Relaxed surfaces of CaBaSiO4 (Pnma)

Miller indices refer to the conventional cell with roughly a = 12.3 Å, b = 7.2 Å, c = 5.1 Å. A slab's termination, or an adsorbate's site, needn't be the most stable one. Unless it was free, the lattice is the bulk crystal's, which may come from another functional.

A (100) slab (4 Ba, 4 Ca, 16 O and 4 Si atoms), relaxed in r2SCAN:
28
Lattice="5.0659 0 0 0 7.3443 0 0 0 27.2296" pbc="T T F"
Ba 2.961 1.836 8.334
O 3.486 4.147 8.958
O 3.486 6.87 8.958
Si 2.968 5.508 9.712
O 1.385 5.508 10.031
O 1.27 1.836 10.069
Ca 0.035 3.755 10.609
Ca 0.035 7.262 10.609
O 3.779 5.508 11.181
O 3.667 1.836 11.265
Si 2.067 1.836 11.552
O 1.513 0.529 12.356
O 1.513 3.143 12.356
Ba 2.225 5.508 13.232
Ba 4.758 1.836 13.997
O 4.046 4.201 14.873
O 4.046 6.816 14.873
Si 4.6 5.508 15.677
O 1.246 1.836 16.049
O 1.134 5.508 15.965
Ca 2.568 0.083 16.62
Ca 2.568 3.59 16.62
O 3.918 1.836 17.198
O 3.803 5.508 17.161
Si 0.435 1.836 17.517
O 0.953 0.475 18.271
O 0.953 3.197 18.271
Ba 0.428 5.508 18.895

A (010) slab (16 Ba, 16 Ca, 64 O and 16 Si atoms), relaxed in r2SCAN with the first 44 atoms held:
112
Lattice="10.1318 0 0 0 12.1732 0 0 0 30.4886" pbc="T T F"
O 1.354 0.801 13.408
O 6.42 0.801 13.408
Si 2.974 0.958 13.408
Si 8.04 0.958 13.408
Ba 0.267 3.415 13.408
Ba 5.333 3.415 13.408
O 3.866 5.571 13.408
O 8.931 5.571 13.408
O 1.178 6.888 13.408
O 6.244 6.888 13.408
Si 4.625 7.045 13.408
Si 9.691 7.045 13.408
Ba 2.266 9.502 13.408
Ba 7.332 9.502 13.408
O 3.733 11.658 13.408
O 8.799 11.658 13.408
O 3.552 1.756 14.726
O 8.618 1.756 14.726
O 4.047 7.843 14.726
O 9.112 7.843 14.726
Ca 0 0 15.244
Ca 5.066 0 15.244
Ca 2.533 6.087 15.244
Ca 7.599 6.087 15.244
O 1.019 4.331 15.763
O 6.085 4.331 15.763
O 1.514 10.417 15.763
O 6.58 10.417 15.763
O 1.333 0.515 17.08
O 6.399 0.515 17.08
Ba 2.8 2.671 17.08
Ba 7.866 2.671 17.08
Si 0.441 5.128 17.08
Si 5.507 5.128 17.08
O 3.887 5.286 17.08
O 8.953 5.286 17.08
O 1.2 6.602 17.08
O 6.266 6.602 17.08
Ba 4.799 8.758 17.08
Ba 9.865 8.758 17.08
Si 2.092 11.215 17.08
Si 7.158 11.215 17.08
O 3.711 11.372 17.08
O 8.777 11.372 17.08
Ca 2.769 5.45 8.209
Ca 9.895 11.536 8.209
O 4.793 4.287 8.47
O 7.871 10.374 8.47
O 1.212 3.878 8.583
O 1.321 9.964 8.583
O 6.133 0.3 9.504
O 6.531 6.386 9.504
O 1.45 0.161 9.636
O 1.083 6.247 9.636
Ba 3.02 2.289 9.701
Si 5.338 5.275 9.665
Ba 9.645 8.375 9.701
Si 7.327 11.361 9.665
Ba 7.561 2.549 9.832
Ba 5.104 8.635 9.832
O 8.691 0.109 9.88
Si 0.6 4.672 9.898
O 3.974 6.195 9.88
Si 1.933 10.759 9.898
O 9.159 4.567 10.233
O 3.505 10.654 10.233
O 5.843 4.339 10.938
O 6.822 10.425 10.938
O 1.529 4.128 11.151
O 1.004 10.214 11.151
Ca 7.643 5.871 11.508
Ca 5.021 11.958 11.508
Ca 0.023 0.092 11.602
Ca 2.51 6.179 11.602
O 3.588 1.678 12.063
O 8.567 1.842 12.132
O 9.077 7.764 12.063
O 4.097 7.929 12.132
O 6.119 4.286 18.341
O 6.546 10.373 18.341
O 0.971 4.367 18.451
O 1.562 10.454 18.451
Ca 7.678 6.056 18.833
Ca 4.987 12.142 18.833
Ca 0.057 0.131 19.055
Ca 2.475 6.217 19.055
O 3.862 1.9 19.347
O 8.803 7.987 19.347
O 8.539 1.916 19.603
O 4.126 8.003 19.603
O 1.483 1.337 20.406
O 1.05 7.424 20.406
O 6.443 0.254 20.467
O 6.222 6.341 20.467
Si 3.07 1.275 20.659
Ba 5.32 3.752 20.652
Si 9.595 7.362 20.659
Ba 7.344 9.838 20.652
Si 7.882 0.987 20.808
Ba 0.132 3.509 20.773
Si 4.783 7.074 20.808
Ba 2.401 9.596 20.773
O 8.991 5.825 20.876
O 3.673 11.911 20.876
O 3.752 5.816 20.959
O 8.913 11.903 20.959
O 3.675 2.096 21.949
O 8.99 8.183 21.949
O 7.403 1.919 22.071
O 5.262 8.006 22.071
Ca 5.355 0.724 22.299
Ca 7.31 6.811 22.299

A (011) slab (12 Ba, 12 Ca, 48 O and 12 Si atoms), relaxed in r2SCAN:
84
Lattice="8.922 0 0 0 12.1732 0 0 0 28.3102" pbc="T T F"
O 6.091 0.059 7.844
O 1.836 6.321 8.103
Ca 8.11 11.597 8.374
Ba 1.746 3.865 8.72
Ba 6.024 2.615 8.872
O 4.095 10.672 9.054
O 8.396 1.617 9.222
O 8.627 7.772 9.233
Si 5.409 11.586 9.164
Si 1.095 6.915 9.373
O 3.95 3.934 9.829
O 5.212 6.39 9.911
O 6.625 10.818 10.005
O 0.69 11.648 10.02
O 4.97 0.714 10.134
O 0.616 5.489 10.219
Ca 7.406 6.233 10.346
Ca 2.89 11.97 10.427
Si 0.28 1.017 10.525
O 1.956 7.756 10.528
O 1.694 1.795 10.736
Si 4.779 5.041 10.699
Ba 4.361 8.607 10.7
O 6.242 4.286 10.978
Ba 8.815 9.431 11.26
O 8.308 0.925 11.883
Ca 6.101 12.153 12.011
O 3.941 5.385 12.07
Ca 1.624 6.154 12.173
O 3.906 11.011 12.23
O 8.286 6.968 12.333
Ba 3.339 2.717 12.672
Ba 7.77 3.492 12.946
O 5.899 7.903 13.164
O 1.409 10.372 13.157
O 5.698 1.782 13.45
O 1.284 4.25 13.482
Si 2.868 11.052 13.489
Si 7.271 7.11 13.591
O 2.513 0.446 13.901
Ca 0.208 0.089 14.108
O 6.867 11.712 14.138
O 6.809 5.625 14.172
Ca 4.546 6.175 14.202
O 2.24 6.533 14.409
Si 6.405 1.023 14.719
Si 1.886 4.965 14.822
O 3.47 10.337 14.828
O 7.977 7.869 14.86
O 7.776 1.816 15.146
O 3.344 4.285 15.153
Ba 5.906 9.578 15.365
Ba 1.415 8.803 15.638
O 5.39 0.882 15.977
Ca 3.13 0.068 16.138
O 0.848 4.924 16.08
O 0.813 11.471 16.24
Ca 7.575 6.066 16.299
O 5.367 7.012 16.427
Ba 4.861 3.345 17.05
O 7.433 10.373 17.332
Ba 0.392 2.52 17.61
O 3.06 7.881 17.574
Si 8.896 11.127 17.611
O 2.798 1.669 17.782
Si 4.473 7.103 17.785
Ca 1.864 5.884 17.883
Ca 6.27 0.146 17.964
O 4.138 11.576 18.091
O 8.705 6.8 18.176
O 7.051 4.731 18.305
O 4.063 5.561 18.291
O 8.464 0.303 18.399
O 0.803 10.021 18.481
Si 3.659 0.828 18.938
O 5.048 1.686 19.078
Si 8.267 5.499 19.146
O 5.28 7.704 19.088
O 0.658 4.586 19.256
Ba 7.652 8.701 19.439
Ba 3.008 9.952 19.591
Ca 5.566 5.51 19.936
O 2.918 0.234 20.208
O 7.585 6.145 20.466

A (121) slab (16 Ba, 16 Ca, 64 O and 16 Si atoms), relaxed in r2SCAN:
112
Lattice="12.5137 0 0 4.1016 12.531 0 0 0 26.8666" pbc="T T F"
O 7.67 0.89 8.221
O 3.886 1.963 8.254
O 2.869 4.58 8.405
O 12.338 8.944 8.439
O 10.14 2.236 8.508
Ba 5.078 5.729 8.517
Ba 7.104 11.994 8.574
O 8.952 10.58 8.705
O 6.031 9.478 8.832
Si 3.249 3.184 9.128
Si 11.7 7.65 9.057
Ca 14.499 8.355 9.109
O 3.365 10.132 9.115
Si 8.842 1.503 9.156
Ca 8.112 8.648 9.172
Ca 5.936 1.937 9.261
Ca 12.217 2.196 9.27
O 12.722 6.482 9.256
Ba 11.229 11.117 9.445
O 10.189 7.477 9.454
O 4.117 7.705 9.646
Ba 9.509 4.719 9.664
Si 4.662 9.302 9.655
O 7.23 6.329 9.87
O 1.933 2.626 9.964
O 8.024 2.7 10.041
O 4.545 3.641 10.114
O 9.239 0.359 10.282
O 11.483 3.592 10.919
O 7.551 12.334 11.107
O 6.062 0.649 11.156
O 12.275 1.118 11.227
Ba 13.756 5.07 11.202
O 4.818 9.661 11.258
Si 7.489 6.744 11.436
O 8.05 8.297 11.433
O 14.331 8.41 11.389
Ba 15.143 11.341 11.406
O 11.806 9.377 11.666
Si 4.718 0.32 12.01
Ca 1.969 1.364 11.973
Ca 8.206 1.487 12
O 8.766 5.857 11.985
Ca 3.997 7.653 12.031
Si 11.746 2.443 12.079
Ca 10.166 7.743 12.105
Si 12.996 8.456 12.325
O 6.173 6.614 12.399
O 12.334 6.948 12.513
Ba 5.249 3.978 12.601
O 4.142 1.665 12.798
Ba 6.875 10.213 12.752
O 10.413 2.114 12.936
O 13.033 2.972 12.941
O 3.096 5.651 13.023
O 9.071 11.743 13.192
O 7.335 2.904 13.675
O 13.31 8.997 13.843
O 1.892 0.002 13.931
O 15.888 11.675 13.926
O 8.163 0.452 14.069
Ba 9.531 4.434 14.115
Ba 11.158 10.669 14.266
O 4.073 7.7 14.353
Si 3.41 6.191 14.542
O 10.234 8.033 14.468
Ca 6.24 6.905 14.762
Ca 12.41 6.995 14.835
Si 4.66 12.205 14.788
Ca 4.099 0.629 14.866
Ca 10.336 0.753 14.893
Si 7.587 1.796 14.857
O 7.641 8.79 14.881
O 4.6 5.27 15.2
O 8.356 6.351 15.433
Si 8.918 7.904 15.43
Ba 1.263 3.306 15.461
O 2.075 6.237 15.478
O 12.543 0.999 15.64
O 11.588 4.987 15.609
O 6.243 1.467 15.711
Ba 15.165 9.578 15.664
O 8.855 2.313 15.76
O 4.924 11.056 15.948
O 3.066 1.758 16.584
O 11.861 11.006 16.752
O 8.382 11.947 16.825
O 14.474 12.021 16.902
O 9.177 8.318 16.996
Si 11.745 5.345 17.212
O 12.289 6.943 17.22
Ba 6.898 9.929 17.202
Ba 5.177 3.531 17.422
O 6.217 7.171 17.413
Ca 6.369 0.18 17.606
O 3.684 8.166 17.61
Ca 4.19 12.451 17.596
Si 3.463 0.613 17.71
Ca 8.295 6 17.694
Si 13.158 11.463 17.738
O 13.041 4.515 17.751
Ca 14.422 6.292 17.758
Si 4.706 6.997 17.809
O 10.375 5.169 18.034
O 7.455 4.067 18.162
Ba 9.303 2.653 18.293
Ba 11.329 8.919 18.349
O 4.069 5.703 18.427
O 6.267 12.411 18.358
O 13.538 10.067 18.461
O 8.418 0.154 18.613
O 4.635 1.226 18.645
